Relaxed structures: P-31m Ta2N(0001) on P63/mmc InSe(0001)

4 cells of Ta2N(0001) on 7 of InSe(0001), with [2-1-10] along [5-4-10]; the film is strained by +0.9% and +0.9% in the plane and −0.9% along its normal. The learned potential PET-MAD placed the film on the substrate, for up to three pairs of terminations. DFT then relaxed up to 6 Å on each side of the interface, with the rest of the substrate held and the rest of the film rigid, and the same atoms of each slab alone.

The interface (42 In, 36 N, 42 Se and 72 Ta atoms), relaxed in r2SCAN+rVV10:
192
Lattice="-2.0128 10.4589 0 -8.0513 -6.9726 0 0 0 51.2" pbc="T T F"
Se -8.045 -4.643 6.761
Se -6.032 -1.156 6.761
Se -2.006 -1.156 6.761
Se -8.045 2.33 6.761
Se -4.019 2.33 6.761
Se -6.032 5.816 6.761
Se -2.006 5.816 6.761
In -8.045 -2.317 8.03
In -4.02 -2.317 8.03
In -6.033 1.17 8.03
In -2.007 1.17 8.03
In -8.045 4.656 8.03
In -4.02 4.656 8.03
In -2.007 8.142 8.03
In -8.051 -2.324 10.828
In -4.026 -2.324 10.828
In -6.038 1.162 10.828
In -2.013 1.162 10.828
In -8.051 4.648 10.828
In -4.026 4.648 10.828
In -2.013 8.135 10.828
Se -8.051 -4.648 12.096
Se -6.038 -1.162 12.096
Se -2.013 -1.162 12.096
Se -8.051 2.324 12.096
Se -4.026 2.324 12.096
Se -6.038 5.811 12.096
Se -2.013 5.811 12.096
Se -8.051 -2.324 15.225
Se -4.026 -2.324 15.225
Se -6.038 1.162 15.225
Se -2.013 1.162 15.225
Se -8.051 4.648 15.225
Se -4.026 4.648 15.225
Se -2.013 8.135 15.225
In -8.051 -4.648 16.493
In -6.038 -1.162 16.493
In -2.013 -1.162 16.493
In -8.051 2.324 16.493
In -4.026 2.324 16.493
In -6.038 5.811 16.493
In -2.013 5.811 16.493
In -8.051 -4.648 19.284
In -6.038 -1.162 19.284
In -2.013 -1.162 19.284
In -8.051 2.324 19.284
In -4.026 2.324 19.284
In -6.038 5.811 19.284
In -2.013 5.811 19.284
Se -8.051 -2.324 20.551
Se -4.026 -2.324 20.551
Se -6.038 1.162 20.551
Se -2.013 1.162 20.551
Se -8.051 4.648 20.551
Se -4.026 4.648 20.551
Se -2.013 8.135 20.551
Se -8.051 -4.648 23.68
Se -6.038 -1.162 23.68
Se -2.013 -1.162 23.68
Se -8.051 2.324 23.68
Se -4.026 2.324 23.68
Se -6.038 5.811 23.68
Se -2.013 5.811 23.68
In -6.059 1.153 24.936
In -8.051 -2.325 24.966
In -2.053 1.163 25.044
In -8.06 4.636 24.991
In -4.008 4.643 24.972
In -2.022 8.148 24.976
In -3.989 -2.331 25.075
In -1.923 3.641 27.072
In -6.02 4.819 27.109
In -0.08 0.221 27.151
In -8.162 0.707 27.204
In -6.034 -1.919 27.273
In -4.572 1.965 27.457
In -5.311 6.823 28.995
Se -7.434 2.687 29.331
Se -6.298 -4.206 29.351
Se -1.357 1.852 29.39
Se -2.769 8.782 29.379
Se -8.605 -0.971 29.451
Se -5.213 -0.076 29.523
Se -3.577 4.194 29.572
Ta -8.946 1.246 31.174
Ta -8.004 -3.939 31.312
Ta -0.962 0.123 31.261
Ta -5.997 1.813 31.341
Ta -7.999 4.348 31.277
Ta -5.003 -3.305 31.408
Ta -6.943 -0.949 31.416
Ta -2.915 2.436 31.382
Ta -2.083 5.405 31.43
Ta -3.954 7.661 31.444
Ta -3.738 -0.575 31.547
Ta -5.132 4.711 31.502
N -8.354 -2.192 32.544
N -9.322 3.043 32.46
N -4.282 1.274 32.59
N -5.343 6.514 32.643
Ta -7.675 -5.672 33.712
Ta -7.66 2.447 33.663
Ta -2.643 8.851 33.688
Ta -6.679 -2.772 33.763
Ta -3.646 -2.218 33.838
Ta -8.687 -0.445 33.756
Ta -5.636 0.118 33.77
Ta -2.628 0.71 33.813
Ta -4.642 3.023 33.769
Ta -1.639 3.615 33.753
Ta -6.687 5.348 33.809
Ta -3.657 5.931 33.803
N -6.347 -4.526 34.999
N -5.335 -1.616 35.018
N -2.276 -1.041 35.012
N -7.34 0.73 34.967
N -1.27 1.875 34.999
N -6.344 3.592 34.985
N -3.306 4.189 35.008
N -2.296 7.128 34.986
Ta -8.001 -3.934 36.236
Ta -7.004 -1.024 36.232
Ta -0.957 0.128 36.246
Ta -9.008 1.295 36.227
Ta -5.991 1.869 36.225
Ta -2.967 2.455 36.241
Ta -8.003 4.189 36.233
Ta -4.983 4.767 36.246
Ta -1.961 5.361 36.234
Ta -3.968 7.683 36.24
Ta -4.991 -3.363 36.254
Ta -3.982 -0.459 36.254
N -8.336 -2.194 37.435
N -4.311 1.293 37.435
N -9.343 3.036 37.435
N -5.317 6.522 37.435
Ta -7.666 -5.677 38.64
Ta -6.658 -2.774 38.64
Ta -3.64 -2.191 38.64
Ta -8.672 -0.448 38.64
Ta -5.656 0.131 38.639
Ta -2.632 0.712 38.64
Ta -7.664 2.455 38.64
Ta -4.646 3.039 38.64
Ta -1.63 3.617 38.639
Ta -6.662 5.36 38.639
Ta -3.639 5.941 38.64
Ta -2.636 8.847 38.639
N -6.324 -4.516 39.88
N -5.317 -1.61 39.88
N -2.299 -1.03 39.88
N -7.331 0.713 39.88
N -1.291 1.876 39.88
N -6.323 3.619 39.88
N -3.305 4.199 39.88
N -2.298 7.106 39.88
Ta -8.001 -3.941 41.107
Ta -4.983 -3.357 41.105
Ta -6.991 -1.03 41.106
Ta -3.975 -0.454 41.107
Ta -0.958 0.129 41.105
Ta -9.007 1.289 41.107
Ta -5.989 1.872 41.105
Ta -2.965 2.456 41.106
Ta -7.997 4.199 41.106
Ta -4.981 4.775 41.107
Ta -1.964 5.359 41.105
Ta -3.972 7.686 41.106
N -8.333 -2.189 42.287
N -4.308 1.297 42.287
N -9.34 3.04 42.287
N -5.314 6.527 42.287
Ta -7.675 -5.631 43.496
Ta -6.616 -2.786 43.501
Ta -3.65 -2.145 43.496
Ta -8.682 -0.402 43.496
Ta -5.683 0.108 43.498
Ta -2.591 0.7 43.501
Ta -7.623 2.443 43.501
Ta -4.656 3.085 43.496
Ta -1.657 3.594 43.498
Ta -6.69 5.338 43.498
Ta -3.597 5.929 43.501
Ta -2.664 8.824 43.498
N -6.322 -4.519 44.422
N -5.318 -1.608 44.421
N -2.296 -1.033 44.422
N -7.328 0.71 44.422
N -1.292 1.878 44.421
N -6.324 3.621 44.421
N -3.303 4.197 44.422
N -2.299 7.108 44.421

The strained slab of P-31m Ta2N(0001) alone (36 N and 72 Ta atoms), relaxed in r2SCAN+rVV10:
108
Lattice="-2.0128 10.4589 0 -8.0513 -6.9726 0 0 0 26.88" pbc="T T F"
Ta -7.958 -4.01 6.938
Ta -5.014 -3.32 6.905
Ta -6.9 -0.953 6.938
Ta -3.933 -0.524 6.938
Ta -0.988 0.166 6.905
Ta -8.965 1.219 6.938
Ta -6.02 1.909 6.905
Ta -2.874 2.534 6.938
Ta -7.907 4.277 6.938
Ta -4.939 4.705 6.938
Ta -1.994 5.395 6.905
Ta -3.881 7.763 6.938
N -8.32 -2.174 8.042
N -4.294 1.312 8.042
N -9.326 3.055 8.042
N -5.3 6.542 8.042
Ta -7.654 -5.671 9.273
Ta -6.66 -2.749 9.272
Ta -3.628 -2.185 9.273
Ta -8.66 -0.442 9.273
Ta -5.633 0.162 9.274
Ta -2.634 0.737 9.272
Ta -7.667 2.48 9.272
Ta -4.635 3.045 9.273
Ta -1.608 3.648 9.273
Ta -6.64 5.391 9.273
Ta -3.641 5.967 9.272
Ta -2.614 8.877 9.273
N -6.31 -4.493 10.501
N -5.306 -1.595 10.501
N -2.284 -1.007 10.501
N -7.316 0.736 10.501
N -1.28 1.892 10.501
N -6.312 3.635 10.501
N -3.291 4.222 10.501
N -2.287 7.121 10.501
Ta -7.992 -3.911 11.738
Ta -6.988 -1.012 11.738
Ta -3.966 -0.424 11.738
Ta -8.998 1.319 11.738
Ta -2.962 2.474 11.738
Ta -7.994 4.217 11.738
Ta -4.972 4.805 11.738
Ta -3.969 7.703 11.738
Ta -4.974 -3.333 11.751
Ta -0.948 0.153 11.751
Ta -5.98 1.896 11.751
Ta -1.954 5.383 11.751
N -8.323 -2.173 12.943
N -4.297 1.313 12.943
N -9.329 3.056 12.943
N -5.303 6.542 12.943
Ta -7.652 -5.657 14.147
Ta -6.645 -2.754 14.148
Ta -3.626 -2.171 14.147
Ta -8.658 -0.428 14.147
Ta -5.642 0.151 14.147
Ta -2.619 0.732 14.148
Ta -7.651 2.475 14.148
Ta -4.633 3.059 14.147
Ta -1.616 3.637 14.147
Ta -6.648 5.38 14.147
Ta -3.625 5.962 14.148
Ta -2.623 8.867 14.147
N -6.311 -4.496 15.388
N -5.303 -1.59 15.388
N -2.285 -1.01 15.388
N -7.317 0.733 15.388
N -1.278 1.896 15.388
N -6.31 3.639 15.388
N -3.292 4.219 15.388
N -2.284 7.126 15.388
Ta -7.987 -3.921 16.615
Ta -4.97 -3.337 16.613
Ta -6.977 -1.01 16.614
Ta -3.961 -0.434 16.615
Ta -0.944 0.149 16.613
Ta -8.993 1.309 16.615
Ta -5.976 1.893 16.613
Ta -2.952 2.476 16.614
Ta -7.984 4.22 16.614
Ta -4.968 4.795 16.615
Ta -1.95 5.379 16.613
Ta -3.958 7.706 16.614
N -8.32 -2.169 17.794
N -4.294 1.317 17.794
N -9.326 3.061 17.794
N -5.301 6.547 17.794
Ta -7.662 -5.611 19.004
Ta -6.603 -2.766 19.008
Ta -3.636 -2.125 19.004
Ta -8.668 -0.381 19.004
Ta -5.67 0.128 19.006
Ta -2.577 0.72 19.008
Ta -7.609 2.463 19.008
Ta -4.643 3.105 19.004
Ta -1.644 3.614 19.006
Ta -6.676 5.358 19.006
Ta -3.583 5.95 19.008
Ta -2.65 8.844 19.006
N -6.308 -4.499 19.929
N -5.304 -1.588 19.928
N -2.283 -1.013 19.929
N -7.315 0.73 19.929
N -1.279 1.898 19.928
N -6.311 3.642 19.928
N -3.289 4.217 19.929
N -2.285 7.128 19.928

The interface (42 In, 36 N, 42 Se and 72 Ta atoms), relaxed in r2SCAN+rVV10:
192
Lattice="-2.0128 10.4589 0 -8.0513 -6.9726 0 0 0 51.2" pbc="T T F"
Se -8.045 -4.643 6.852
Se -6.032 -1.156 6.852
Se -2.006 -1.156 6.852
Se -8.045 2.33 6.852
Se -4.019 2.33 6.852
Se -6.032 5.816 6.852
Se -2.006 5.816 6.852
In -8.045 -2.317 8.122
In -4.02 -2.317 8.122
In -6.033 1.17 8.122
In -2.007 1.17 8.122
In -8.045 4.656 8.122
In -4.02 4.656 8.122
In -2.007 8.142 8.122
In -8.051 -2.324 10.92
In -4.026 -2.324 10.92
In -6.038 1.162 10.92
In -2.013 1.162 10.92
In -8.051 4.648 10.92
In -4.026 4.648 10.92
In -2.013 8.135 10.92
Se -8.051 -4.648 12.187
Se -6.038 -1.162 12.187
Se -2.013 -1.162 12.187
Se -8.051 2.324 12.187
Se -4.026 2.324 12.187
Se -6.038 5.811 12.187
Se -2.013 5.811 12.187
Se -8.051 -2.324 15.316
Se -4.026 -2.324 15.316
Se -6.038 1.162 15.316
Se -2.013 1.162 15.316
Se -8.051 4.648 15.316
Se -4.026 4.648 15.316
Se -2.013 8.135 15.316
In -8.051 -4.648 16.584
In -6.038 -1.162 16.584
In -2.013 -1.162 16.584
In -8.051 2.324 16.584
In -4.026 2.324 16.584
In -6.038 5.811 16.584
In -2.013 5.811 16.584
In -8.051 -4.648 19.375
In -6.038 -1.162 19.375
In -2.013 -1.162 19.375
In -8.051 2.324 19.375
In -4.026 2.324 19.375
In -6.038 5.811 19.375
In -2.013 5.811 19.375
Se -8.051 -2.324 20.642
Se -4.026 -2.324 20.642
Se -6.038 1.162 20.642
Se -2.013 1.162 20.642
Se -8.051 4.648 20.642
Se -4.026 4.648 20.642
Se -2.013 8.135 20.642
Se -8.051 -4.648 23.772
Se -6.038 -1.162 23.772
Se -2.013 -1.162 23.772
Se -8.051 2.324 23.772
Se -4.026 2.324 23.772
Se -6.038 5.811 23.772
Se -2.013 5.811 23.772
In -8.081 -2.306 24.899
In -3.996 -2.305 24.896
In -8.052 4.615 24.896
In -2.018 8.138 25.104
In -5.976 1.172 25.188
In -2.047 1.206 25.201
In -4.051 4.595 25.191
In -7.584 -2.865 27.54
In -4.635 -2.538 27.552
In -7.834 5.233 27.56
In -1.894 -0.014 27.973
In -7.051 1.521 27.982
In -3.097 5.274 27.979
In -1.979 8.079 28.14
Se -5.013 -0.573 29.308
Se -1.031 2.791 29.311
Se -5.936 4.554 29.31
Se -3.99 2.258 29.402
Se -9.111 3.831 29.444
Se -4.808 7.5 29.447
Se -8.121 -1.075 29.455
N -6.004 -3.553 30.297
N -1.974 -0.076 30.268
N -7.026 1.678 30.265
N -2.978 5.178 30.266
Ta -7.65 -3.013 31.267
Ta -4.715 -2.399 31.264
Ta -6.672 -0.027 31.289
Ta -3.625 0.516 31.29
Ta -0.667 1.083 31.285
Ta -5.683 2.809 31.284
Ta -2.661 3.447 31.281
Ta -7.663 5.208 31.257
Ta -4.636 5.726 31.29
Ta -8.642 2.211 31.359
Ta -1.71 6.307 31.356
Ta -3.634 8.72 31.353
N -4.995 -0.651 32.528
N -0.973 2.84 32.528
N -6.006 4.579 32.525
N -1.979 8.066 32.587
Ta -7.344 -4.715 33.695
Ta -6.345 -1.817 33.692
Ta -3.316 -1.231 33.69
Ta -8.355 0.512 33.738
Ta -5.339 1.095 33.702
Ta -2.314 1.668 33.703
Ta -7.353 3.411 33.685
Ta -4.328 4.001 33.704
Ta -1.314 4.584 33.691
Ta -6.344 6.329 33.69
Ta -3.324 6.901 33.736
Ta -2.316 9.811 33.736
N -6.003 -3.554 34.938
N -8.014 -1.24 34.948
N -1.985 -0.068 34.944
N -7.005 1.681 34.943
N -3.99 2.255 34.94
N -9.014 4.004 34.947
N -2.982 5.154 34.944
N -5.006 7.489 34.948
Ta -7.677 -2.971 36.186
Ta -4.659 -2.393 36.186
Ta -6.675 -0.067 36.187
Ta -3.652 0.515 36.186
Ta -0.634 1.093 36.186
Ta -8.684 2.258 36.186
Ta -5.666 2.836 36.186
Ta -2.649 3.419 36.187
Ta -7.681 5.162 36.187
Ta -4.658 5.744 36.186
Ta -1.64 6.322 36.186
Ta -3.656 8.649 36.187
N -4.995 -0.648 37.389
N -0.969 2.838 37.389
N -6.001 4.581 37.389
N -1.976 8.067 37.389
Ta -7.341 -4.714 38.593
Ta -6.338 -1.81 38.594
Ta -3.315 -1.228 38.593
Ta -8.347 0.515 38.593
Ta -5.331 1.097 38.594
Ta -2.312 1.676 38.594
Ta -7.344 3.419 38.594
Ta -4.321 4.002 38.593
Ta -1.306 4.584 38.594
Ta -6.338 6.327 38.594
Ta -3.318 6.905 38.594
Ta -2.312 9.813 38.594
N -6.001 -3.552 39.831
N -8.016 -1.229 39.828
N -1.975 -0.065 39.831
N -7.007 1.678 39.831
N -3.99 2.257 39.828
N -9.022 4 39.828
N -2.981 5.164 39.831
N -4.997 7.487 39.828
Ta -7.673 -2.969 41.066
Ta -4.655 -2.399 41.066
Ta -6.682 -0.069 41.064
Ta -3.647 0.517 41.066
Ta -0.629 1.088 41.066
Ta -8.68 2.26 41.066
Ta -5.661 2.831 41.066
Ta -2.656 3.417 41.064
Ta -7.689 5.16 41.064
Ta -4.654 5.746 41.066
Ta -1.636 6.317 41.066
Ta -3.663 8.647 41.064
N -4.998 -0.645 42.232
N -0.973 2.841 42.232
N -6.005 4.584 42.232
N -1.979 8.07 42.232
Ta -7.311 -4.752 43.419
Ta -6.389 -1.817 43.42
Ta -3.285 -1.265 43.419
Ta -8.317 0.478 43.419
Ta -5.321 1.152 43.415
Ta -2.363 1.669 43.42
Ta -7.395 3.413 43.42
Ta -4.292 3.964 43.419
Ta -1.296 4.638 43.415
Ta -6.328 6.382 43.415
Ta -3.37 6.899 43.42
Ta -2.302 9.868 43.415
N -8.018 -1.228 44.374
N -3.992 2.259 44.374
N -9.024 4.002 44.374
N -4.999 7.488 44.374

The strained slab of P-31m Ta2N(0001) alone (36 N and 72 Ta atoms), relaxed in r2SCAN+rVV10:
108
Lattice="-2.0128 10.4589 0 -8.0513 -6.9726 0 0 0 28" pbc="T T F"
N -5.994 -3.555 6.989
N -1.969 -0.068 6.989
N -7.001 1.674 6.989
N -2.975 5.161 6.989
Ta -7.624 -2.977 7.961
Ta -4.685 -2.437 7.957
Ta -6.701 -0.026 7.956
Ta -3.598 0.51 7.961
Ta -0.659 1.049 7.957
Ta -8.63 2.253 7.961
Ta -5.692 2.792 7.957
Ta -2.675 3.461 7.955
Ta -7.707 5.204 7.955
Ta -4.604 5.739 7.961
Ta -1.666 6.278 7.957
Ta -3.681 8.69 7.955
N -4.996 -0.652 9.166
N -0.97 2.834 9.166
N -6.002 4.577 9.166
N -1.977 8.064 9.166
Ta -7.342 -4.717 10.313
Ta -6.338 -1.822 10.309
Ta -3.316 -1.231 10.313
Ta -8.348 0.512 10.313
Ta -5.339 1.091 10.312
Ta -2.313 1.664 10.309
Ta -7.345 3.407 10.309
Ta -4.322 3.999 10.313
Ta -1.313 4.577 10.312
Ta -6.345 6.32 10.312
Ta -3.319 6.893 10.309
Ta -2.32 9.807 10.312
N -6.002 -3.557 11.55
N -1.977 -0.071 11.55
N -7.009 1.672 11.55
N -2.983 5.159 11.55
N -8.015 -1.234 11.561
N -3.99 2.252 11.561
N -9.022 3.995 11.561
N -4.996 7.481 11.561
Ta -7.679 -2.974 12.797
Ta -4.661 -2.396 12.797
Ta -6.677 -0.07 12.798
Ta -3.654 0.512 12.797
Ta -0.635 1.09 12.797
Ta -8.686 2.255 12.797
Ta -5.667 2.833 12.797
Ta -2.651 3.416 12.798
Ta -7.683 5.159 12.798
Ta -4.66 5.741 12.797
Ta -1.642 6.319 12.797
Ta -3.657 8.646 12.798
N -4.997 -0.651 14
N -0.971 2.835 14
N -6.003 4.578 14
N -1.977 8.064 14
Ta -7.342 -4.717 15.204
Ta -6.34 -1.814 15.205
Ta -3.317 -1.231 15.204
Ta -8.349 0.512 15.204
Ta -5.333 1.094 15.205
Ta -2.314 1.673 15.205
Ta -7.346 3.416 15.205
Ta -4.323 3.998 15.204
Ta -1.307 4.581 15.205
Ta -6.339 6.324 15.205
Ta -3.32 6.902 15.205
Ta -2.314 9.81 15.205
N -6.002 -3.555 16.442
N -8.018 -1.232 16.44
N -1.977 -0.068 16.442
N -7.009 1.675 16.442
N -3.992 2.254 16.44
N -9.024 3.997 16.44
N -2.983 5.161 16.442
N -4.998 7.484 16.44
Ta -7.675 -2.972 17.677
Ta -4.657 -2.402 17.677
Ta -6.684 -0.072 17.675
Ta -3.649 0.514 17.677
Ta -0.631 1.085 17.677
Ta -8.681 2.257 17.677
Ta -5.663 2.828 17.677
Ta -2.658 3.414 17.675
Ta -7.69 5.157 17.675
Ta -4.656 5.743 17.677
Ta -1.637 6.314 17.677
Ta -3.665 8.643 17.675
N -5 -0.649 18.843
N -0.975 2.838 18.843
N -6.007 4.581 18.843
N -1.981 8.067 18.843
Ta -7.312 -4.755 20.03
Ta -6.391 -1.82 20.031
Ta -3.287 -1.268 20.03
Ta -8.319 0.475 20.03
Ta -5.323 1.149 20.026
Ta -2.365 1.666 20.031
Ta -7.397 3.409 20.031
Ta -4.293 3.961 20.03
Ta -1.297 4.635 20.026
Ta -6.33 6.378 20.026
Ta -3.371 6.896 20.031
Ta -2.304 9.865 20.026
N -8.02 -1.231 20.985
N -3.994 2.255 20.985
N -9.026 3.999 20.985
N -5 7.485 20.985
